Relaxed structures from a DFT study of C6H6 adsorbed on amorphous SiO2 with 4.1 OH per nm²

They can include metastable forms and reference structures, such as a clean host or a free molecule. Learned potentials proposed many of the starting structures, and made any amorphous part.

A slab (C6H18O60Si29), relaxed in r2SCAN+rVV10 with the first 34 atoms held:
113
Lattice="12.0481 0 0 -0.1842 12.0409 0 0 0 30" pbc="T T F"
H 6.495 8.504 6
H 1.397 2.37 6.221
H 5.891 4.253 6.189
H 11.44 11.547 6.236
O 0.269 11.59 6.618
O 0.771 2.226 6.933
O 8.161 3.645 7.092
H 10.634 4.226 7.212
Si 6.606 3.958 7.436
Si 6.571 8.685 7.449
Si 0.771 0.764 7.654
O 7.192 10.182 7.744
H 2.94 4.14 7.884
Si 9.444 3.98 8.027
O 5.941 2.668 8.148
O 7.549 7.546 8.092
O 5.076 8.57 8.086
O 2.237 0.405 8.21
O 6.488 5.182 8.481
O 9.145 0.083 8.704
O 11.695 0.874 8.784
O 9.067 5.368 8.81
O 3.884 10.753 8.875
O 9.703 2.679 8.951
Si 7.654 6.183 8.968
Si 7.948 10.878 9
Si 3.326 0.06 9.346
Si 10.2 1.178 9.301
Si 4.285 9.267 9.312
O 8.806 9.659 9.647
O 2.968 8.441 9.835
O 6.863 11.426 10.101
O 5.329 9.28 10.562
O 2.308 11.819 10.685
Si 3.016 4.296 9.328
O 3.027 5.892 9.451
O 4.473 1.162 9.661
Si 5.366 2.514 9.67
O 4.383 3.744 9.99
O 1.802 3.599 10.147
O 7.319 6.42 10.535
Si 2.853 7.017 10.565
O 6.526 2.62 10.814
O 10.345 1.096 10.903
Si 9.192 9.472 11.216
O 1.404 6.783 11.255
O 11.722 3.281 11.537
O 10.675 10.001 11.503
O 4.132 7.028 11.577
Si 1.29 3.317 11.661
O 8.996 7.96 11.718
Si 7.102 11.489 11.705
O 9.036 3.178 11.787
Si 10.45 2.366 11.913
Si 4.956 8.401 11.91
O 7.96 0.859 12.044
Si 7.604 2.432 12.016
Si 7.651 7.081 11.966
Si 2.003 0.285 12.136
O 8.172 10.358 12.105
O 1.939 1.917 12.199
O 0.328 11.786 12.37
O 6.401 7.993 12.494
O 1.679 4.58 12.63
Si 1.175 6.129 12.727
O 5.858 11.32 12.724
O 3.961 9.263 12.842
Si 11.417 10.582 12.814
O 7.936 6.042 13.165
O 11.706 6.163 13.318
O 2.757 11.632 13.272
O 10.735 1.835 13.403
O 0.214 9.324 13.371
O 7.115 2.754 13.527
O 1.96 7.193 13.684
O 10.361 11.234 13.882
Si 3.362 10.279 13.953
H 4.138 2.303 14.165
H 5.052 4.585 14.427
Si 1.165 8.454 14.36
Si 5.951 11.265 14.376
Si 10.306 0.712 14.474
H 8 10.372 14.457
Si 8.244 6.433 14.728
O 8.752 0.953 14.819
C 3.633 3.018 14.804
Si 11.2 6.592 14.82
O 9.703 7.17 14.76
O 7.128 10.241 14.849
Si 7.378 1.849 14.883
O 2.276 9.498 14.879
O 4.567 10.673 14.935
O 6.234 0.713 14.952
C 4.148 4.301 14.954
H 7.012 8.289 15.142
H 2.071 1.648 15.362
O 7.102 7.353 15.376
O 0.152 7.744 15.415
C 2.474 2.647 15.474
O 8.368 5.073 15.612
O 11.26 0.958 15.762
H 11.914 4.705 15.824
C 3.506 5.217 15.779
O 11.138 5.28 15.785
H 9.283 4.878 15.879
H 3.913 6.214 15.898
H 7.528 3.688 16.092
O 7.291 2.746 16.197
C 1.836 3.56 16.31
C 2.351 4.847 16.462
H 11.045 0.519 16.587
H 0.96 3.244 16.871
H 1.866 5.554 17.126

A slab (C6H18O60Si29), relaxed in r2SCAN+rVV10 with the first 34 atoms held:
113
Lattice="12.0481 0 0 -0.1842 12.0409 0 0 0 30" pbc="T T F"
H 6.495 8.504 6
H 1.397 2.37 6.221
H 5.891 4.253 6.189
H 11.44 11.547 6.236
O 0.269 11.59 6.618
O 0.771 2.226 6.933
O 8.161 3.645 7.092
H 10.634 4.226 7.212
Si 6.606 3.958 7.436
Si 6.571 8.685 7.449
Si 0.771 0.764 7.654
O 7.192 10.182 7.744
H 2.94 4.14 7.884
Si 9.444 3.98 8.027
O 5.941 2.668 8.148
O 7.549 7.546 8.092
O 5.076 8.57 8.086
O 2.237 0.405 8.21
O 6.488 5.182 8.481
O 9.145 0.083 8.704
O 11.695 0.874 8.784
O 9.067 5.368 8.81
O 3.884 10.753 8.875
O 9.703 2.679 8.951
Si 7.654 6.183 8.968
Si 7.948 10.878 9
Si 3.326 0.06 9.346
Si 10.2 1.178 9.301
Si 4.285 9.267 9.312
O 8.806 9.659 9.647
O 2.968 8.441 9.835
O 6.863 11.426 10.101
O 5.329 9.28 10.562
O 2.308 11.819 10.685
Si 3.017 4.295 9.328
O 3.025 5.892 9.452
O 4.472 1.163 9.661
Si 5.366 2.514 9.67
O 4.384 3.745 9.991
O 1.804 3.596 10.148
O 7.319 6.42 10.536
Si 2.852 7.017 10.565
O 6.525 2.621 10.815
O 10.345 1.095 10.903
Si 9.193 9.471 11.216
O 1.403 6.784 11.256
O 11.723 3.279 11.537
O 10.676 9.999 11.502
O 4.132 7.027 11.576
Si 1.291 3.316 11.661
O 8.997 7.959 11.718
Si 7.103 11.489 11.705
O 9.037 3.178 11.786
Si 10.451 2.365 11.913
Si 4.956 8.401 11.909
O 7.961 0.859 12.042
Si 7.605 2.431 12.016
Si 7.651 7.081 11.966
Si 2.004 0.284 12.137
O 8.173 10.358 12.105
O 1.939 1.916 12.202
O 0.329 11.785 12.37
O 6.402 7.994 12.493
O 1.679 4.579 12.629
Si 1.174 6.128 12.728
O 5.859 11.32 12.724
O 3.962 9.261 12.843
Si 11.418 10.58 12.814
O 7.934 6.043 13.167
O 11.707 6.16 13.321
O 2.758 11.63 13.272
O 10.734 1.833 13.404
O 0.216 9.323 13.371
O 7.117 2.752 13.528
O 1.959 7.192 13.685
O 10.361 11.231 13.882
Si 3.363 10.277 13.953
H 4.149 2.306 14.148
H 5.099 4.576 14.396
Si 1.165 8.453 14.361
Si 5.952 11.265 14.376
Si 10.307 0.71 14.474
H 8.004 10.378 14.463
Si 8.242 6.437 14.729
O 8.752 0.948 14.818
C 3.66 3.031 14.787
Si 11.199 6.592 14.823
O 9.702 7.17 14.76
O 7.13 10.243 14.849
Si 7.38 1.848 14.884
C 4.195 4.306 14.932
O 2.278 9.497 14.88
O 4.568 10.671 14.935
O 6.234 0.713 14.952
H 7.014 8.298 15.14
H 2.079 1.686 15.354
O 7.102 7.361 15.374
O 0.151 7.745 15.416
C 2.498 2.68 15.464
O 8.361 5.079 15.616
O 11.263 0.955 15.76
H 11.91 4.708 15.838
C 3.574 5.232 15.762
O 11.135 5.283 15.791
H 9.274 4.882 15.886
H 3.997 6.223 15.876
H 7.526 3.688 16.091
O 7.297 2.745 16.197
C 1.879 3.603 16.301
C 2.416 4.881 16.45
H 11.063 0.496 16.578
H 1.002 3.301 16.867
H 1.945 5.597 17.116

A slab (C6H18O60Si29), relaxed in r2SCAN+rVV10 with the first 34 atoms held:
113
Lattice="12.0481 0 0 -0.1842 12.0409 0 0 0 30" pbc="T T F"
H 6.495 8.504 6
H 1.397 2.37 6.221
H 5.891 4.253 6.189
H 11.44 11.547 6.236
O 0.269 11.59 6.618
O 0.771 2.226 6.933
O 8.161 3.645 7.092
H 10.634 4.226 7.212
Si 6.606 3.958 7.436
Si 6.571 8.685 7.449
Si 0.771 0.764 7.654
O 7.192 10.182 7.744
H 2.94 4.14 7.884
Si 9.444 3.98 8.027
O 5.941 2.668 8.148
O 7.549 7.546 8.092
O 5.076 8.57 8.086
O 2.237 0.405 8.21
O 6.488 5.182 8.481
O 9.145 0.083 8.704
O 11.695 0.874 8.784
O 9.067 5.368 8.81
O 3.884 10.753 8.875
O 9.703 2.679 8.951
Si 7.654 6.183 8.968
Si 7.948 10.878 9
Si 3.326 0.06 9.346
Si 10.2 1.178 9.301
Si 4.285 9.267 9.312
O 8.806 9.659 9.647
O 2.968 8.441 9.835
O 6.863 11.426 10.101
O 5.329 9.28 10.562
O 2.308 11.819 10.685
Si 3.017 4.296 9.328
O 3.027 5.892 9.452
O 4.473 1.162 9.661
Si 5.366 2.514 9.67
O 4.383 3.744 9.991
O 1.802 3.599 10.147
O 7.319 6.42 10.536
Si 2.853 7.018 10.565
O 6.526 2.62 10.815
O 10.346 1.096 10.903
Si 9.193 9.472 11.215
O 1.404 6.784 11.256
O 11.722 3.281 11.538
O 10.676 10.001 11.5
O 4.132 7.028 11.578
Si 1.291 3.317 11.661
O 8.997 7.959 11.718
Si 7.103 11.489 11.705
O 9.036 3.178 11.787
Si 10.45 2.365 11.914
Si 4.956 8.402 11.91
O 7.962 0.858 12.043
Si 7.604 2.431 12.017
Si 7.652 7.081 11.966
Si 2.004 0.285 12.137
O 8.172 10.357 12.105
O 1.94 1.917 12.199
O 0.33 11.786 12.371
O 6.401 7.994 12.494
O 1.679 4.58 12.63
Si 1.175 6.129 12.728
O 5.859 11.32 12.725
O 3.961 9.263 12.843
Si 11.417 10.582 12.812
O 7.936 6.043 13.166
O 11.707 6.162 13.32
O 2.759 11.634 13.272
O 10.735 1.834 13.404
O 0.213 9.323 13.37
O 7.115 2.753 13.527
O 1.959 7.195 13.685
O 10.359 11.234 13.879
Si 3.363 10.279 13.953
H 4.139 2.286 14.162
H 5.06 4.569 14.389
Si 1.164 8.456 14.36
Si 5.951 11.266 14.377
Si 10.304 0.71 14.474
H 8 10.37 14.452
Si 8.243 6.437 14.728
O 8.75 0.951 14.82
C 3.64 3.01 14.795
Si 11.199 6.593 14.822
O 9.703 7.172 14.76
O 7.13 10.244 14.85
Si 7.378 1.85 14.884
C 4.159 4.294 14.927
O 2.275 9.501 14.879
O 4.567 10.673 14.936
O 6.233 0.713 14.954
H 7.014 8.296 15.142
H 2.078 1.65 15.382
O 7.102 7.359 15.374
O 0.152 7.746 15.416
C 2.485 2.65 15.479
O 8.364 5.078 15.614
C 3.525 5.221 15.744
O 11.26 0.945 15.762
H 11.912 4.707 15.829
O 11.136 5.282 15.788
H 3.935 6.219 15.848
H 9.278 4.882 15.883
H 7.527 3.691 16.089
O 7.294 2.748 16.196
C 1.855 3.575 16.308
C 2.373 4.862 16.44
H 11.026 0.522 16.589
H 0.984 3.267 16.881
H 1.893 5.578 17.098

A slab (C6H18O60Si29), relaxed in r2SCAN+rVV10 with the first 34 atoms held:
113
Lattice="12.0481 0 0 -0.1842 12.0409 0 0 0 30" pbc="T T F"
H 6.495 8.504 6
H 1.397 2.37 6.221
H 5.891 4.253 6.189
H 11.44 11.547 6.236
O 0.269 11.59 6.618
O 0.771 2.226 6.933
O 8.161 3.645 7.092
H 10.634 4.226 7.212
Si 6.606 3.958 7.436
Si 6.571 8.685 7.449
Si 0.771 0.764 7.654
O 7.192 10.182 7.744
H 2.94 4.14 7.884
Si 9.444 3.98 8.027
O 5.941 2.668 8.148
O 7.549 7.546 8.092
O 5.076 8.57 8.086
O 2.237 0.405 8.21
O 6.488 5.182 8.481
O 9.145 0.083 8.704
O 11.695 0.874 8.784
O 9.067 5.368 8.81
O 3.884 10.753 8.875
O 9.703 2.679 8.951
Si 7.654 6.183 8.968
Si 7.948 10.878 9
Si 3.326 0.06 9.346
Si 10.2 1.178 9.301
Si 4.285 9.267 9.312
O 8.806 9.659 9.647
O 2.968 8.441 9.835
O 6.863 11.426 10.101
O 5.329 9.28 10.562
O 2.308 11.819 10.685
Si 3.014 4.292 9.329
O 3.006 5.888 9.465
O 4.47 1.165 9.661
Si 5.366 2.515 9.67
O 4.384 3.748 9.989
O 1.807 3.58 10.147
O 7.319 6.417 10.536
Si 2.849 7.021 10.573
O 6.525 2.621 10.815
O 10.352 1.097 10.902
Si 9.197 9.469 11.214
O 1.404 6.796 11.279
O 11.727 3.283 11.545
O 10.686 9.985 11.495
O 4.132 7.029 11.579
Si 1.294 3.311 11.662
O 9 7.955 11.713
Si 7.11 11.489 11.705
O 9.039 3.183 11.768
Si 10.45 2.368 11.91
Si 4.962 8.401 11.91
O 7.966 0.861 12.039
Si 7.61 2.434 12.012
Si 7.655 7.079 11.966
Si 2.005 0.28 12.14
O 8.18 10.358 12.1
O 1.941 1.914 12.217
O 0.333 11.775 12.377
O 6.406 7.993 12.491
O 1.699 4.577 12.626
Si 1.182 6.124 12.743
O 5.867 11.32 12.728
O 3.969 9.261 12.847
Si 11.421 10.566 12.812
O 7.941 6.045 13.168
O 2.766 11.632 13.271
O 10.721 1.835 13.401
O 11.722 6.144 13.35
O 0.225 9.309 13.369
O 7.139 2.76 13.526
O 1.974 7.176 13.714
O 10.345 11.213 13.861
Si 3.374 10.281 13.953
Si 1.176 8.454 14.369
Si 5.96 11.279 14.38
Si 10.322 0.686 14.467
H 3.682 2.625 14.547
H 8.031 10.436 14.557
Si 8.251 6.452 14.726
O 9.716 7.174 14.747
O 8.772 0.954 14.828
Si 11.21 6.598 14.846
O 6.242 0.732 14.946
Si 7.402 1.855 14.881
O 2.287 9.502 14.881
O 7.134 10.26 14.866
O 4.574 10.687 14.937
H 3.628 5.059 14.997
H 7.043 8.328 15.138
C 3.069 3.014 15.351
O 7.122 7.389 15.368
O 0.168 7.749 15.432
C 3.04 4.381 15.604
O 8.368 5.099 15.623
O 11.303 0.761 15.746
O 11.134 5.312 15.843
H 2.356 1.076 15.946
H 9.271 4.928 15.939
H 11.686 1.607 15.994
C 2.323 2.143 16.137
H 7.544 3.704 16.074
O 7.309 2.762 16.188
H 11.954 4.901 16.156
C 2.269 4.88 16.651
H 2.266 5.943 16.863
C 1.55 2.638 17.185
C 1.526 4.008 17.445
H 1 1.956 17.823
H 0.953 4.391 18.283

A slab (C6H18O60Si29), relaxed in r2SCAN+rVV10 with the first 34 atoms held:
113
Lattice="12.0481 0 0 -0.1842 12.0409 0 0 0 30" pbc="T T F"
H 6.495 8.504 6
H 1.397 2.37 6.221
H 5.891 4.253 6.189
H 11.44 11.547 6.236
O 0.269 11.59 6.618
O 0.771 2.226 6.933
O 8.161 3.645 7.092
H 10.634 4.226 7.212
Si 6.606 3.958 7.436
Si 6.571 8.685 7.449
Si 0.771 0.764 7.654
O 7.192 10.182 7.744
H 2.94 4.14 7.884
Si 9.444 3.98 8.027
O 5.941 2.668 8.148
O 7.549 7.546 8.092
O 5.076 8.57 8.086
O 2.237 0.405 8.21
O 6.488 5.182 8.481
O 9.145 0.083 8.704
O 11.695 0.874 8.784
O 9.067 5.368 8.81
O 3.884 10.753 8.875
O 9.703 2.679 8.951
Si 7.654 6.183 8.968
Si 7.948 10.878 9
Si 3.326 0.06 9.346
Si 10.2 1.178 9.301
Si 4.285 9.267 9.312
O 8.806 9.659 9.647
O 2.968 8.441 9.835
O 6.863 11.426 10.101
O 5.329 9.28 10.562
O 2.308 11.819 10.685
Si 3.015 4.295 9.328
O 3.023 5.892 9.453
O 4.472 1.162 9.661
Si 5.366 2.514 9.67
O 4.382 3.744 9.99
O 1.802 3.598 10.147
O 7.32 6.42 10.536
Si 2.853 7.018 10.566
O 6.525 2.621 10.815
O 10.347 1.097 10.903
Si 9.194 9.471 11.215
O 1.405 6.787 11.26
O 11.722 3.282 11.54
O 10.678 9.999 11.499
O 4.133 7.027 11.577
Si 1.291 3.317 11.662
O 8.998 7.959 11.718
Si 7.104 11.489 11.705
O 9.036 3.179 11.786
Si 10.45 2.367 11.914
Si 4.957 8.401 11.91
O 7.962 0.859 12.041
Si 7.604 2.431 12.016
Si 7.653 7.081 11.966
Si 2.004 0.285 12.137
O 8.175 10.358 12.105
O 1.939 1.916 12.199
O 0.33 11.785 12.372
O 6.403 7.994 12.494
O 1.681 4.58 12.63
Si 1.177 6.129 12.731
O 5.86 11.319 12.725
O 3.962 9.262 12.843
Si 11.42 10.577 12.811
O 7.938 6.042 13.166
O 11.71 6.162 13.323
O 2.761 11.633 13.27
O 10.734 1.835 13.404
O 0.22 9.321 13.366
O 7.117 2.752 13.528
O 1.963 7.191 13.69
O 10.361 11.224 13.881
Si 3.365 10.28 13.952
H 4.123 2.292 14.168
H 5.052 4.567 14.44
Si 1.168 8.455 14.36
Si 5.955 11.264 14.377
Si 10.311 0.704 14.47
H 8.003 10.368 14.454
Si 8.246 6.434 14.728
O 8.758 0.952 14.816
C 3.622 3.007 14.809
Si 11.201 6.595 14.825
O 9.704 7.173 14.76
O 7.131 10.239 14.848
Si 7.385 1.847 14.884
O 2.277 9.503 14.879
O 4.569 10.673 14.935
O 6.241 0.711 14.954
C 4.146 4.286 14.966
H 7.014 8.29 15.144
H 2.049 1.646 15.359
O 7.103 7.354 15.375
O 0.152 7.751 15.416
C 2.461 2.642 15.477
O 8.371 5.074 15.612
O 11.278 0.94 15.75
H 11.917 4.715 15.843
C 3.51 5.203 15.796
O 11.139 5.288 15.794
H 9.284 4.882 15.886
H 3.924 6.196 15.92
H 7.533 3.687 16.091
O 7.295 2.745 16.195
C 1.828 3.554 16.318
H 11.235 0.322 16.482
C 2.352 4.836 16.477
H 0.951 3.24 16.878
H 1.872 5.543 17.145

A slab (C6H18O60Si29), relaxed in r2SCAN+rVV10 with the first 34 atoms held:
113
Lattice="12.0481 0 0 -0.1842 12.0409 0 0 0 30" pbc="T T F"
H 6.495 8.504 6
H 1.397 2.37 6.221
H 5.891 4.253 6.189
H 11.44 11.547 6.236
O 0.269 11.59 6.618
O 0.771 2.226 6.933
O 8.161 3.645 7.092
H 10.634 4.226 7.212
Si 6.606 3.958 7.436
Si 6.571 8.685 7.449
Si 0.771 0.764 7.654
O 7.192 10.182 7.744
H 2.94 4.14 7.884
Si 9.444 3.98 8.027
O 5.941 2.668 8.148
O 7.549 7.546 8.092
O 5.076 8.57 8.086
O 2.237 0.405 8.21
O 6.488 5.182 8.481
O 9.145 0.083 8.704
O 11.695 0.874 8.784
O 9.067 5.368 8.81
O 3.884 10.753 8.875
O 9.703 2.679 8.951
Si 7.654 6.183 8.968
Si 7.948 10.878 9
Si 3.326 0.06 9.346
Si 10.2 1.178 9.301
Si 4.285 9.267 9.312
O 8.806 9.659 9.647
O 2.968 8.441 9.835
O 6.863 11.426 10.101
O 5.329 9.28 10.562
O 2.308 11.819 10.685
Si 3.016 4.295 9.328
O 3.025 5.892 9.452
O 4.473 1.162 9.661
Si 5.366 2.514 9.67
O 4.382 3.743 9.99
O 1.802 3.599 10.147
O 7.319 6.421 10.535
Si 2.853 7.018 10.566
O 6.527 2.622 10.813
O 10.346 1.096 10.903
Si 9.193 9.472 11.215
O 1.405 6.785 11.258
O 11.722 3.28 11.54
O 10.677 10.001 11.499
O 4.133 7.028 11.577
Si 1.29 3.317 11.662
O 8.997 7.96 11.719
Si 7.103 11.489 11.705
O 9.037 3.177 11.791
Si 10.451 2.364 11.916
Si 4.957 8.401 11.91
O 7.96 0.859 12.041
Si 7.603 2.432 12.017
Si 7.652 7.081 11.966
Si 2.005 0.285 12.137
O 8.173 10.358 12.105
O 1.94 1.916 12.199
O 0.331 11.784 12.373
O 6.402 7.993 12.495
O 1.68 4.58 12.63
Si 1.176 6.129 12.729
O 5.859 11.319 12.725
O 3.961 9.262 12.842
Si 11.418 10.58 12.813
O 7.938 6.042 13.164
O 11.708 6.163 13.322
O 2.761 11.634 13.271
O 10.739 1.83 13.405
O 0.214 9.321 13.369
O 7.109 2.752 13.526
O 1.96 7.192 13.688
O 10.358 11.231 13.878
Si 3.364 10.279 13.953
H 4.116 2.322 14.152
H 5.025 4.603 14.443
Si 1.164 8.455 14.361
H 7.996 10.359 14.432
Si 5.952 11.264 14.377
Si 10.302 0.707 14.473
Si 8.247 6.428 14.727
O 8.747 0.952 14.813
C 3.614 3.025 14.807
Si 11.202 6.593 14.825
O 9.704 7.168 14.761
O 7.132 10.244 14.847
Si 7.374 1.849 14.882
O 2.275 9.501 14.878
O 4.568 10.67 14.936
O 6.23 0.712 14.954
C 4.126 4.307 14.974
H 7.009 8.278 15.149
H 2.06 1.641 15.355
O 7.103 7.342 15.38
O 0.153 7.747 15.418
C 2.462 2.64 15.481
O 8.376 5.065 15.605
O 11.252 0.942 15.765
H 11.924 4.716 15.845
C 3.488 5.208 15.819
O 11.141 5.283 15.791
H 9.291 4.875 15.876
H 3.895 6.203 15.952
H 7.533 3.687 16.088
O 7.289 2.747 16.195
C 1.827 3.537 16.336
C 2.34 4.822 16.505
H 11.021 0.508 16.588
H 0.957 3.21 16.898
H 1.859 5.517 17.186
